Relaxed surfaces of HgAl2O4 (Fd-3m)

Miller indices refer to the conventional cell with roughly a = 8.4 Å. A slab's termination, or an adsorbate's site, needn't be the most stable one. Unless it was free, the lattice is the bulk crystal's, which may come from another functional.

A (100) slab (24 Al, 12 Hg and 48 O atoms), relaxed in r2SCAN:
84
Lattice="8.4591 0 0 0 8.4591 0 0 0 26.8287" pbc="T T F"
Hg 1.057 7.402 7.507
O 8.109 0.347 7.641
O 2.465 5.997 7.641
O 1.817 2.416 8.031
O 0.298 3.928 8.031
O 6.042 6.643 8.061
O 4.532 8.16 8.061
Al 6.324 0.06 8.315
Hg 3.231 1.118 8.308
Al 8.406 2.138 8.302
Al 2.168 4.206 8.302
Hg 7.343 5.227 8.308
Al 4.25 6.284 8.315
O 6.511 1.958 8.35
O 4.062 4.386 8.35
O 6.686 0.127 10.093
O 8.365 1.782 10.08
O 2.209 4.562 10.08
O 3.888 6.218 10.093
Al 6.276 2.196 10.175
Al 4.298 4.149 10.175
O 4.372 2.236 10.34
O 6.202 4.108 10.34
Al 2.052 6.386 10.538
O 0.164 6.532 10.46
O 1.95 8.272 10.46
Al 0.063 8.418 10.538
Hg 1.057 3.172 11.309
Hg 5.287 7.402 11.261
O 6.166 2.323 12.077
O 4.408 4.021 12.077
Al 4.222 2.077 12.255
Al 6.352 4.267 12.255
O 1.909 6.534 12.339
O 0.206 8.269 12.339
Al 2.162 0.009 12.403
Al 8.412 6.336 12.403
O 2.326 1.91 12.511
O 8.248 4.435 12.511
O 4.077 0.161 12.584
O 6.497 6.183 12.584
Hg 7.207 1.057 13.414
Hg 3.367 5.287 13.414
O 4.077 1.954 14.245
O 6.497 4.39 14.245
O 2.326 0.205 14.317
O 8.248 6.139 14.317
Al 2.162 2.106 14.426
Al 8.412 4.238 14.426
O 0.206 2.305 14.49
O 1.909 4.04 14.49
Al 4.222 0.038 14.574
Al 6.352 6.306 14.574
O 4.408 6.553 14.752
O 6.166 8.251 14.752
Hg 1.057 7.402 15.52
Hg 5.287 3.172 15.568
Al 0.063 2.156 16.291
Al 2.052 4.188 16.291
O 1.95 2.302 16.369
O 0.164 4.042 16.369
O 6.202 6.466 16.488
O 4.372 8.338 16.488
O 8.365 0.333 16.749
O 6.686 1.988 16.736
O 3.888 4.356 16.736
O 2.209 6.012 16.749
Al 4.298 6.425 16.653
Al 6.276 8.378 16.653
O 6.511 0.156 18.478
Hg 3.231 0.997 18.521
Al 6.324 2.055 18.514
Al 4.25 4.29 18.514
Hg 7.343 5.347 18.521
O 4.062 6.188 18.478
Al 2.168 6.368 18.527
Al 8.406 8.436 18.527
O 4.532 2.414 18.767
O 6.042 3.931 18.767
O 0.298 6.645 18.798
O 1.817 8.158 18.798
O 8.109 1.768 19.187
O 2.465 4.577 19.187
Hg 1.057 3.172 19.321

A (100) slab (24 Al, 12 Hg and 48 O atoms), relaxed in r2SCAN with the first 28 atoms held:
84
Lattice="5.9815 0 0 0 11.963 0 0 0 25.9592" pbc="T T F"
O 1.761 4.486 11.3
O 4.22 4.486 11.3
O 1.761 10.468 11.3
O 4.22 10.468 11.3
Al 2.991 0 11.487
Al 2.991 2.991 11.487
Al 2.991 5.982 11.487
Al 2.991 8.972 11.487
O 1.761 1.495 11.675
O 4.22 1.495 11.675
O 1.761 7.477 11.675
O 4.22 7.477 11.675
Hg 0 4.486 12.545
Hg 0 10.468 12.545
O 2.991 0.266 13.414
O 2.991 2.725 13.414
O 2.991 6.247 13.414
O 2.991 8.707 13.414
Al 1.495 1.495 13.602
Al 4.486 1.495 13.602
Al 1.495 7.477 13.602
Al 4.486 7.477 13.602
O 0 0.266 13.79
O 0 2.725 13.79
O 0 6.247 13.79
O 0 8.707 13.79
Hg 2.991 4.486 14.66
Hg 2.991 10.468 14.66
O 1.065 1.495 7.282
O 4.911 1.495 7.305
O 1.07 7.477 7.304
O 4.917 7.477 7.286
Al 5.98 3.026 7.549
O 1.225 4.486 7.467
O 4.757 4.486 7.467
Al 0.001 5.945 7.549
Al 0.001 9.008 7.549
O 1.225 10.468 7.467
O 4.757 10.468 7.467
Al 5.98 11.928 7.549
Hg 2.987 1.495 7.562
Hg 2.994 7.477 7.565
O 0.002 3.304 9.341
O 5.98 5.666 9.342
O 5.98 9.288 9.342
O 0.002 11.65 9.341
Al 1.569 4.485 9.366
Al 4.413 4.485 9.366
Al 1.569 10.469 9.366
Al 4.413 10.468 9.366
O 2.991 3.21 9.538
O 2.991 5.764 9.539
O 2.991 9.19 9.539
O 2.991 11.744 9.538
Hg -0.001 1.495 10.43
Hg 0 7.477 10.421
O 1.272 1.495 15.541
O 4.709 1.495 15.541
Al 0 6.033 15.572
O 1.246 7.477 15.64
O 4.735 7.477 15.64
Al 0 8.921 15.572
Al 0 0.057 15.717
Al 0 2.934 15.717
O 1.186 4.573 15.92
O 4.796 4.572 15.92
O 1.186 10.381 15.92
O 4.796 10.381 15.92
Hg 2.991 1.495 17.011
Hg 2.991 7.477 17.534
O 0 3.168 17.621
O 0 11.786 17.621
Al 1.519 4.367 17.715
Al 4.463 4.367 17.715
Al 1.519 10.586 17.715
Al 4.463 10.586 17.715
O 2.991 5.532 17.895
O 2.991 9.422 17.895
O 2.991 3.316 18.098
O 2.991 11.638 18.098
O 0 5.469 18.297
O 0 9.485 18.297
Hg 0 7.477 18.5
Hg 0.003 1.495 19.547

A (311) slab (32 Al, 16 Hg and 64 O atoms), relaxed in r2SCAN:
112
Lattice="10.3603 0 0 3.4534 11.4537 0 0 0 24.3421" pbc="T T F"
O 5.784 7.83 7.111
Al 6.799 6.52 7.309
O 8.538 6.497 7.36
O 9.503 10.049 7.416
O 7.008 1.2 7.548
Hg 9.092 1.76 7.629
O 0.775 1.361 7.815
Hg 10.252 7.851 7.936
O 3.615 9.936 7.937
O 1.669 4.136 8.013
O 6.723 5.037 8.204
O 3.73 6.631 8.235
Al 4.444 8.311 8.247
Hg 7.701 9.651 8.194
Hg 5.751 2.606 8.405
O 2.93 0.774 8.511
Al 2.111 2.41 8.469
Al 10.546 11.025 8.524
Al 4.841 11.187 8.499
Al 3.077 5.09 8.584
Al 8.572 5.247 8.738
O 3.959 3.519 8.996
O 5.872 9.517 9.05
O 9.328 3.654 9.172
O 11.337 9.302 9.176
O 8.62 0.256 9.313
O 10.222 6.043 9.315
Al 12.983 10.122 9.64
Al 11.053 4.411 9.734
O 3.796 8.627 10.069
O 1.764 2.837 10.189
O 4.261 10.97 10.219
O 9.755 11.136 10.187
Hg 4.184 0.382 10.271
O 2.431 5.12 10.267
Hg 5.848 6.012 10.344
O 8.022 5.461 10.479
O 8.799 8.307 10.519
O 6.947 2.584 10.566
Al 7.702 0.789 10.942
Al 10.339 9.341 10.907
Al 5.313 9.45 10.888
Al 3.369 3.605 10.96
Al 8.5 3.644 10.991
Al 9.491 6.543 11.011
Hg 2.648 7.136 11.074
O 11.835 10.415 11.302
Hg 0.699 1.344 11.391
O 10.124 4.646 11.355
O 9.06 1.92 11.635
O 4.957 4.461 11.594
O 10.96 7.638 11.591
O 6.125 7.829 11.56
O 4.268 2.071 11.663
O 6.86 10.264 11.666
Al 7.838 8.628 12.142
Al 5.976 2.826 12.2
O 6.954 1.19 12.676
O 8.857 6.993 12.748
O 9.546 9.383 12.679
O 4.753 9.534 12.707
O 7.689 3.625 12.783
O 2.854 3.815 12.751
O 1.978 1.039 13.04
O 3.69 6.808 12.987
Hg 13.115 10.11 12.951
Hg 11.166 4.317 13.268
Al 4.322 4.911 13.331
Al 3.475 2.112 13.435
Al 5.313 7.81 13.351
Al 10.444 7.849 13.382
Al 6.111 10.665 13.401
Al 8.5 2.004 13.454
O 5.014 3.147 13.823
O 6.866 8.87 13.776
O 5.792 5.993 13.863
Hg 7.966 5.441 13.998
O 9.553 0.484 14.123
O 11.383 6.334 14.075
Hg 9.63 11.072 14.071
O 4.058 0.317 14.155
O 12.049 8.617 14.153
O 10.017 2.827 14.273
Al 2.76 7.043 14.608
Al 0.83 1.332 14.702
O 3.592 5.411 15.027
O 5.194 11.198 15.029
O 2.477 2.152 15.166
O 4.486 7.8 15.17
O 7.942 1.937 15.292
O 9.854 7.934 15.346
Al 5.242 6.207 15.604
Al 8.973 0.266 15.843
Al 3.268 0.429 15.818
Al 10.737 6.363 15.759
O 10.884 10.68 15.831
Hg 8.062 8.848 15.937
Al 11.703 9.043 15.873
Hg 6.113 1.802 16.148
Al 9.37 3.143 16.095
O 10.083 4.823 16.107
O 7.09 6.417 16.138
O 12.145 7.318 16.329
O 10.198 1.518 16.405
Hg 3.562 3.603 16.406
O 13.039 10.092 16.527
Hg 4.721 9.694 16.713
O 6.806 10.254 16.794
O 4.311 1.405 16.926
Al 7.015 4.933 17.033
O 5.276 4.957 16.982
O 8.029 3.624 17.231
